Relaxed structures: amorphous Ge25Sb10Se65

A learned potential made each cell by melting and quenching, and DFT then relaxed it at 0 K.

A cell of the glass, with its volume free (Ge25Sb10Se65), relaxed in r2SCAN+rVV10:
100
Lattice="14.469 0 0 0 14.469 0 0 0 14.469" pbc="T T T"
Se 14.075 4.036 0.181
Ge 4.648 4.126 0.282
Ge 6.102 9.064 0.511
Se 7.478 10.962 0.742
Ge 11.807 4.461 0.771
Se 1.328 11.311 0.965
Se 2.715 3.111 1.16
Se 8.39 14.296 1.203
Se 2.24 6.996 1.271
Ge 9.461 9.781 1.337
Se 12.404 13.761 1.489
Ge 6.778 1.489 1.734
Ge 1.207 4.876 1.718
Se 5.906 5.243 1.906
Sb 12.983 11.199 1.869
Se 13.042 7.904 2.026
Se 8.994 7.618 2.238
Sb 10.109 1.456 2.289
Ge 4.214 6.736 2.615
Se 5.33 8.819 2.749
Se 1.184 0.66 2.784
Se 8.122 3.096 2.809
Sb 3.149 13.418 2.785
Se 11.257 4.679 3.085
Se 10.385 11.06 3.067
Ge 11.119 7.065 3.201
Se 5.014 1.01 3.284
Ge 13.679 13.987 3.497
Se 0.272 4.853 3.882
Se 13.868 11.783 4.282
Sb 1.385 7.074 4.61
Se 3.783 6.081 4.827
Ge 9.446 9.467 4.944
Se 12.976 1.256 5.029
Se 8.563 0.081 5.148
Se 6.555 11.509 5.194
Se 2.485 2.393 5.261
Se 3.06 12.799 5.258
Se 11.342 7.829 5.372
Ge 5.948 0.332 5.686
Se 10.085 3.627 6.094
Se 6.225 2.745 6.191
Ge 8.46 12.418 6.379
Sb 1.749 0.268 6.541
Se 10.413 11.187 6.512
Se 3.599 9.139 6.753
Se 12.021 0.189 6.9
Ge 4.031 2.705 7.011
Se 0.584 7.034 7.079
Ge 5.6 10.398 7.093
Sb 9.668 1.373 7.291
Se 7.416 8.929 7.453
Se 0.14 3.161 8.049
Se 7.375 5.129 8.041
Se 11.147 4.503 8.088
Se 3.763 4.858 8.061
Ge 1.404 5.139 8.21
Se 3.678 0.703 8.258
Se 0.812 11.574 8.366
Se 7.659 13.261 8.463
Ge 2.879 10.415 8.624
Se 4.824 11.737 8.902
Ge 9.31 5.467 9.3
Se 13.049 8.746 9.538
Se 11.306 12.393 9.521
Ge 7.615 8.672 9.786
Se 14.179 0.256 9.995
Se 6.865 1.583 10.047
Se 9.746 7.698 9.988
Sb 6.301 4.142 10.23
Se 5.579 7.466 10.236
Ge 9.032 12.313 10.192
Ge 0.246 10.269 10.288
Se 10.947 1.766 10.447
Se 1.241 5.73 10.564
Se 2.33 9.198 10.608
Sb 14.381 3.172 10.671
Se 12.073 5.189 10.806
Ge 13.569 6.912 10.932
Se 7.831 10.525 11.227
Se 2.455 2.453 11.326
Se 8.579 4.645 11.481
Sb 11.98 14.05 11.486
Ge 1.468 0.376 11.675
Sb 8.722 1.71 11.861
Se 2.837 12.904 11.921
Se 13.725 11.368 12.153
Se 8.891 13.481 12.233
Ge 5.319 7.359 12.588
Se 4.038 5.329 12.773
Se 14.244 7.737 13.088
Ge 1.022 12.435 13.427
Se 4.274 9.305 13.501
Se 0.321 0.228 13.738
Se 7.33 7.374 13.801
Se 10.845 9.815 13.831
Se 10.73 6.087 13.914
Se 5.871 2.189 14.088
Ge 12.192 7.884 14.265
Se 10.807 2.477 14.425

A cell of the glass, with its volume free (Ge25Sb10Se65), relaxed in r2SCAN+rVV10:
100
Lattice="14.6234 0 0 0 14.6234 0 0 0 14.6234" pbc="T T T"
Se 1.197 0.717 0.018
Se 3.847 3.169 0.002
Se 10.813 4.503 0.083
Ge 3.559 0.79 0.325
Se 12.337 1.099 0.304
Se 7.204 11.345 0.314
Se 0.714 10.896 0.449
Sb 9.036 13.22 0.529
Se 9.99 8.459 0.896
Sb 2.027 5.98 1.118
Se 7.714 0.741 1.322
Se 6.906 4.39 1.55
Sb 12.297 3.222 1.816
Ge 8.31 9.891 1.767
Se 13.393 10.796 1.775
Se 4.004 8.847 1.864
Ge 1.726 9.466 2.075
Se 0.302 7.574 2.274
Se 3.938 14.195 2.31
Sb 9.099 5.217 2.696
Se 7.22 8.107 2.918
Se 14.559 14.045 3.002
Se 1.589 2.777 3.259
Se 10.022 2.728 3.353
Ge 2.087 0.457 3.559
Ge 14.401 11.693 3.723
Ge 6.065 4.476 3.752
Se 9.031 11.072 3.757
Se 11.199 14.049 3.924
Se 4.007 5.702 3.976
Se 1.885 10.727 4.113
Se 11.859 5.84 4.419
Se 5.329 2.351 4.522
Ge 3.311 3.564 4.687
Ge 7.605 9.494 4.844
Se 7.818 5.365 5.013
Se 13.458 2.479 5.117
Sb 14.379 6.011 5.11
Ge 11.407 3.621 5.177
Ge 13.228 14.601 5.276
Se 12.845 11.064 5.404
Se 5.532 10.187 5.711
Se 2.661 14.47 5.791
Sb 9.908 13.239 6
Se 8.121 0.56 6.124
Se 8.685 8.588 6.715
Se 2.538 3.824 6.89
Se 5.19 6.528 7.241
Ge 2.105 1.561 7.344
Se 10.295 3.834 7.293
Ge 14.04 10.336 7.365
Se 13.81 5.299 7.528
Se 1.148 8.741 7.513
Se 11.482 0.143 7.594
Ge 9.562 1.64 7.644
Sb 6.332 8.838 7.845
Se 14.486 12.503 8.224
Se 12.249 9.06 8.263
Ge 14.002 7.401 8.492
Se 0.062 1.429 8.559
Se 6.708 3.323 8.798
Se 3.555 0.781 9.067
Ge 5.905 5.496 9.223
Se 3.433 11.784 9.393
Se 9.68 11.952 9.47
Ge 10.511 14.039 9.837
Se 9.058 1.321 9.952
Se 7.68 6.828 10.217
Ge 1.175 12.005 10.174
Ge 1.566 1.011 10.379
Se 3.986 8.181 10.607
Se 14.439 6.86 10.774
Se 4.282 5 10.875
Sb 12.254 11.373 10.906
Sb 5.374 2.645 10.97
Se 10.955 5.118 11.107
Ge 4.303 10.486 11.127
Se 6.692 10.519 11.118
Se 12.37 14.105 11.24
Se 10.623 8.694 11.379
Se 1.351 3.106 11.481
Se 12.515 3.402 11.467
Ge 6.216 8.203 11.478
Se 0.238 10.379 11.496
Ge 12.304 6.982 11.74
Se 1.195 13.786 11.763
Se 8.511 13.912 12.7
Se 7.237 3.044 12.816
Sb 10.811 2.346 13.186
Se 4.919 14.378 13.293
Se 2.27 7.195 13.436
Se 3.652 10.86 13.393
Se 11.589 11.549 13.475
Ge 7.023 0.865 13.696
Ge 11.201 9.245 13.663
Ge 1.6 2.904 13.826
Se 6.186 7.658 13.779
Se 12.942 7.635 13.933
Ge 4.012 8.609 14.118
Se 0.101 4.6 14.547

A cell of the glass, with its volume free (Ge25Sb10Se65), relaxed in r2SCAN+rVV10:
100
Lattice="14.5676 0 0 0 14.5676 0 0 0 14.5676" pbc="T T T"
Ge 12.43 7.445 0.227
Se 3.785 8.615 0.408
Ge 1.464 3.347 0.475
Se 8.539 3.525 0.624
Se 8.375 11.329 0.649
Ge 8.007 1.212 0.757
Se 10.151 0.112 0.853
Se 3.184 1.879 1.262
Sb 12.79 4.015 1.294
Ge 3.841 10.818 1.329
Ge 9.83 9.64 1.392
Se 2.006 14.423 1.427
Se 4.979 4.912 1.683
Se 0.566 4.912 2.012
Se 11.916 10.514 2.333
Ge 6.89 3.639 2.351
Se 12.601 6.939 2.54
Se 1.817 11.099 2.54
Se 6.655 1.26 2.696
Se 5.456 11.049 3.051
Se 8.919 8.523 3.193
Se 3.043 7.682 3.656
Sb 11.045 12.873 3.678
Se 11.519 1.572 3.832
Ge 1.564 14.529 3.772
Ge 4.452 5.797 3.855
Sb 11.452 8.669 4.199
Se 9.863 5.153 4.283
Se 8.548 13.015 4.437
Se 14.154 13.253 4.355
Ge 7.549 4.548 4.516
Se 0.792 2.063 4.612
Sb 3.396 11.288 4.64
Se 14.468 9.008 4.835
Sb 1.141 6.495 4.997
Se 6.418 6.563 4.969
Se 3.402 13.877 5.059
Ge 13.427 0.829 5.153
Se 3.24 4.281 5.192
Ge 10.91 3.34 5.333
Se 6.798 2.835 5.924
Se 11.574 11.449 5.854
Se 8.057 9.71 6.342
Ge 9.265 11.728 6.296
Se 12.932 4.065 6.363
Ge 5.003 4.102 7.179
Ge 14.371 8.73 7.189
Se 9.728 2.579 7.26
Se 12.803 0.34 7.386
Se 1.491 7.088 7.529
Se 12.19 7.868 7.541
Se 4.716 8.796 7.541
Se 5.36 12.487 7.471
Se 4.262 1.738 7.745
Sb 7.24 14.367 7.693
Ge 6.425 10.434 7.89
Ge 12.013 2.536 7.982
Se 0.074 10.875 8.111
Se 9.174 12.802 8.405
Se 0.692 1.858 9.282
Se 2.477 13.256 9.341
Se 6.773 6.131 9.473
Ge 2.974 2.358 9.622
Sb 2.16 10.685 9.641
Ge 5.525 8.118 9.661
Se 3.126 4.724 9.902
Se 6.742 0.796 10.065
Sb 12.203 7.277 10.083
Se 7.016 9.931 10.148
Se 12.157 3.434 10.173
Se 12.962 13.389 10.194
Ge 0.603 14.273 10.341
Sb 9.526 3.578 10.487
Se 0.162 7.219 10.744
Se 12.07 9.679 11.073
Se 3.76 7.803 11.243
Se 3.639 1.644 11.802
Ge 7.19 6.058 11.824
Se 9.409 12.783 11.794
Ge 8.182 0.254 11.866
Ge 14.168 9.144 12.024
Se 1.158 10.891 12.029
Ge 3.811 4.002 12.06
Se 9.512 5.609 12.125
Se 9.857 1.861 12.369
Se 5.229 11.337 12.497
Sb 12.743 14.271 12.631
Se 6.106 4.151 12.728
Se 0.768 14.394 12.701
Se 7.125 8.125 13.027
Ge 4.902 9.016 12.952
Se 2.291 5.02 13.564
Se 12.693 5.402 13.647
Se 6.647 0.207 13.688
Se 12.264 12.028 14.042
Se 10.368 8.364 14.075
Se 3.838 12.377 14.122
Ge 9.989 12.673 14.101
Se 14.292 8.837 14.382
Se 14.032 2.178 14.481

A cell of the glass, with its volume free (Ge25Sb10Se65), relaxed in r2SCAN+rVV10:
100
Lattice="14.5607 0 0 0 14.5607 0 0 0 14.5607" pbc="T T T"
Ge 14.294 3.394 0.073
Se 9.609 6.597 0.221
Se 0.044 1.074 0.572
Sb 10.043 13.484 0.739
Se 5.267 11.928 0.837
Se 12.289 4.321 0.922
Se 1.582 4.661 0.864
Se 8.563 3.096 1.449
Se 8.945 10.462 1.542
Se 5.269 8.11 1.65
Se 7.929 14.321 2.032
Se 5.064 2.519 2.072
Se 1.857 9.65 2.185
Ge 7.27 12.073 2.171
Ge 2.734 1.739 2.322
Sb 9.628 4.912 3.035
Se 13.299 11.527 3.063
Se 7.539 6.412 3.154
Sb 0.894 5.221 3.325
Se 3.723 14.219 3.297
Sb 4.082 9.434 3.522
Se 13.41 3.67 3.758
Ge 0.636 10.463 4.022
Se 0.04 0.117 4.306
Se 6.901 11.338 4.398
Se 3.779 6.96 4.511
Se 10.841 8.001 4.509
Se 2.417 3.366 4.569
Sb 6.358 4.798 4.836
Se 11.115 1.044 5.023
Ge 2.176 13.837 4.998
Se 6.948 0.821 5.095
Ge 0.3 2.347 5.081
Se 12.09 11.77 5.061
Se 14.431 8.604 5.288
Se 8.817 4.045 5.497
Ge 12.27 9.488 5.741
Se 1.881 11.594 5.728
Ge 7.094 13.191 5.911
Se 9.003 7.993 5.965
Se 3.277 0.651 6.613
Sb 9.046 1.486 6.577
Ge 4.367 7.223 6.819
Se 11.882 5.617 7.008
Sb 12.611 0.359 7.088
Se 6.377 6.011 7.138
Se 4.697 9.551 7.133
Se 9.22 13.002 7.076
Se 14.181 2.457 7.309
Ge 10.498 7.425 7.722
Se 5.65 12.695 7.679
Se 2.489 6.286 7.949
Se 11.783 9.426 8.035
Se 11.263 1.769 8.797
Se 0.976 13.228 8.768
Ge 2.521 0.473 8.87
Se 8.067 9.789 9.161
Ge 5.737 9.516 9.289
Sb 7.827 12.437 9.274
Sb 11.748 4.961 9.526
Se 1.929 2.669 9.602
Se 13.922 6.44 9.707
Se 9.745 6.665 9.814
Se 8.024 1.003 9.91
Ge 3.032 7.281 10.03
Se 1.828 9.329 9.961
Se 10.78 12.868 10.06
Se 5.39 7.416 10.32
Se 4.298 0.112 10.406
Se 5.558 3.8 10.432
Se 4.971 11.351 10.632
Se 13.636 10.812 10.755
Ge 10.361 0.683 10.892
Ge 3.794 2.336 11.027
Ge 0.278 12.857 11.006
Se 13.69 0.349 11.397
Ge 7.24 2.514 11.503
Ge 2.999 10.528 11.644
Se 2.502 5.889 11.879
Ge 0.132 5.987 11.874
Ge 11.728 11.642 11.882
Se 9.076 3.939 12.111
Se 14.082 3.673 12.262
Se 10.667 9.637 12.615
Se 1.976 12.456 12.598
Se 7.049 9.181 12.962
Se 8.628 12.858 13.138
Se 3.084 2.619 13.285
Sb 11.679 5.618 13.339
Se 6.595 1.332 13.44
Se 13.647 7.357 13.513
Se 3.323 9.085 13.48
Ge 12.915 0.188 13.669
Ge 8.776 10.593 13.706
Se 5.978 5.249 13.989
Se 12.723 12.388 13.977
Ge 8.263 4.673 14.25
Se 10.854 1.207 14.33
Ge 5.168 3.014 14.349
Ge 5.347 9.74 14.51

A cell of the glass, with its volume free (Ge25Sb10Se65), relaxed in r2SCAN+rVV10:
100
Lattice="14.4025 0 0 0 14.4025 0 0 0 14.4025" pbc="T T T"
Sb 1.939 11.95 0.212
Sb 8.579 11.92 0.422
Se 6.795 8.036 0.741
Se 10.056 1.194 0.778
Ge 13.768 2.962 0.93
Se 1.687 3.488 0.964
Se 8.731 4.819 1.412
Se 11.664 12.224 1.447
Se 12.111 4.513 1.542
Ge 4.771 0.918 2.013
Se 3.605 6.306 1.992
Se 4.138 10.319 2.106
Se 6.679 13.892 2.088
Ge 11.597 0.13 2.151
Se 13.744 1.094 2.419
Ge 5.072 8.151 2.352
Se 5.617 3.114 2.467
Se 1.156 12.294 2.714
Sb 8.337 2.676 2.921
Se 0.678 8.558 3.037
Ge 2.181 10.333 3.486
Se 0.462 4.91 3.705
Ge 1.978 6.727 3.693
Se 3.324 0.463 3.845
Se 8.502 11.324 3.993
Se 11.455 7.094 4.114
Sb 6.172 12.541 4.27
Se 10.914 0.277 4.435
Se 6.041 8.174 4.515
Se 8.758 4.675 4.615
Sb 3.359 2.912 4.754
Se 12.501 10.593 4.833
Ge 13.103 5.713 5.137
Ge 5.448 5.831 5.067
Ge 9.32 13.124 5.316
Se 12.367 3.536 5.636
Se 2.377 10.626 5.827
Se 2.889 6.472 5.919
Ge 12.059 8.533 5.899
Se 7.296 14.197 5.926
Se 13.783 13.951 6.24
Ge 10.102 3.88 6.375
Se 1.559 2.22 6.571
Se 5.188 2.646 6.629
Ge 12.465 12.045 6.724
Se 13.868 7.242 6.803
Se 8.515 9.137 6.874
Sb 3.816 8.77 6.953
Se 6.625 5.74 7.216
Se 9.501 1.782 7.314
Se 10.224 12.451 7.39
Se 3.804 13.474 7.39
Ge 3.461 1.431 7.719
Se 10.644 8.636 7.805
Se 7.114 7.818 8.19
Se 10.277 5.104 8.448
Se 13.596 11.179 8.614
Sb 0.286 13.548 8.634
Ge 10.594 2.851 9.128
Se 2.107 8.656 9.096
Se 12.927 2.423 9.168
Se 3.866 5.593 9.222
Se 5.441 10.526 9.197
Ge 4.543 12.722 9.522
Se 6.624 3.002 9.616
Se 12.72 0.239 10.039
Se 3.096 1.675 10.036
Se 0.527 4.597 10.229
Ge 4.454 3.62 10.348
Se 8.793 10.73 10.351
Se 6.323 13.983 10.409
Ge 3.557 9.877 10.557
Se 2.744 12.1 10.994
Se 12.083 8.749 11.103
Sb 2.299 6.208 11.224
Se 9.834 2.12 11.254
Ge 7.828 3.355 11.611
Ge 7.53 12.327 11.614
Se 11.333 5.342 11.837
Ge 10.622 10.438 11.87
Se 11.891 12.433 11.889
Ge 13.568 4.619 12.145
Se 7.83 5.662 12.164
Se 3.83 4.21 12.588
Se 3.928 8.746 12.591
Ge 6.467 8.896 12.757
Se 8.861 13.707 12.97
Se 13.211 2.404 13.063
Sb 12.026 7.369 13.312
Ge 2.206 2.131 13.356
Se 6.237 11.361 13.424
Se 6.894 2.345 13.51
Se 0.044 6.333 13.565
Se 0.371 13.807 13.697
Se 9.763 9.714 13.944
Ge 13.105 12.14 13.87
Se 0.026 10.19 13.982
Ge 10.576 3.572 14.2
Se 3.859 0.475 14.285
Sb 6.53 4.826 14.334

A cell of the glass, with its volume free (Ge25Sb10Se65), relaxed in r2SCAN+rVV10:
100
Lattice="14.6533 0 0 0 14.6533 0 0 0 14.6533" pbc="T T T"
Ge 11.112 7.066 0.031
Se 0.821 10.602 0.113
Ge 0.759 4.457 0.349
Se 9.404 8.763 0.258
Se 7.444 11.641 0.299
Se 2.156 2.589 0.383
Se 4.598 8.608 0.729
Se 4.778 0.038 0.822
Se 13.109 7.866 0.913
Sb 12.292 3.488 1.038
Se 11.662 11.731 1.084
Se 10.308 5.16 1.151
Ge 3.045 7.036 1.561
Se 8.923 14.475 1.901
Se 0.294 14.001 2.085
Se 14.17 4.72 2.371
Ge 1.122 10.058 2.407
Ge 7.931 12.423 2.487
Sb 6.373 8.959 2.634
Se 3.889 5.125 2.72
Ge 13.213 12.481 2.669
Se 3.053 11.37 2.918
Ge 5.29 0.021 3.121
Se 7.39 6.595 3.052
Se 1.443 7.828 3.112
Se 10.123 2.771 3.691
Se 9.317 10.905 3.672
Ge 1.864 13.253 3.743
Se 13.941 10.538 3.809
Se 6.057 12.589 3.925
Ge 8.67 0.982 3.955
Se 12.037 13.996 4.041
Se 3.192 0.543 4.061
Se 6.464 1.877 4.059
Ge 5.332 6.339 4.204
Se 4.819 8.597 4.667
Ge 10.388 12.606 4.973
Se 14.534 1.851 5.056
Se 12.512 5.097 5.348
Se 0.886 12.827 5.844
Se 8.789 14.137 5.835
Se 10.374 7.697 5.903
Sb 3.499 3.538 5.951
Sb 10.064 4.103 6.163
Ge 14.32 3.802 6.339
Se 5.364 5.293 6.319
Se 1.562 5.248 6.391
Se 14.23 8.502 6.414
Se 11.689 11.371 6.492
Se 10.93 1.84 7.033
Sb 0.713 0.45 7.142
Ge 10.213 9.674 7.194
Sb 12.355 6.905 7.466
Se 8.039 10.588 7.518
Ge 4.494 0.267 7.931
Se 2.927 8.971 7.898
Se 13.066 14.179 7.878
Ge 6.665 2.922 8.429
Se 3.991 2.742 8.46
Ge 0.67 8.617 8.464
Se 14.059 3.468 8.68
Ge 11.713 3.012 8.903
Se 10.455 4.983 8.866
Se 7.894 7.112 8.96
Se 6.795 0.463 9.226
Se 11.152 8.953 9.222
Ge 7.549 9.367 9.476
Se 9.957 13.044 9.484
Se 3.027 13.788 9.574
Se 0.423 6.724 9.904
Se 14.581 10.352 9.936
Ge 3.829 8.431 10.017
Se 4.266 6.094 10.119
Se 13.561 13.575 10.239
Se 5.498 10.097 10.293
Ge 6.571 6.047 10.627
Se 7.183 3.79 10.699
Sb 11.364 11.222 10.753
Ge 11.405 14.423 10.805
Se 11.104 2.088 11.01
Ge 2.593 0.526 11.442
Se 0.756 2.014 11.382
Ge 6.091 0.466 11.521
Se 8.75 10.251 11.481
Sb 0.351 8.538 11.78
Se 4.38 2.033 11.892
Se 2.849 9.151 12.045
Se 5.349 12.962 12.194
Se 10.989 6.926 12.259
Ge 8.987 8.136 12.666
Se 6.905 7.026 12.769
Se 13.565 13.147 13.031
Se 11.18 13.422 12.97
Se 7.875 0.66 13.099
Se 2.002 13.83 13.303
Se 13.549 4.233 13.491
Sb 0.284 1.113 13.791
Se 2.038 6.301 14.197
Sb 12.997 10.118 14.189
Ge 6.481 13.671 14.163
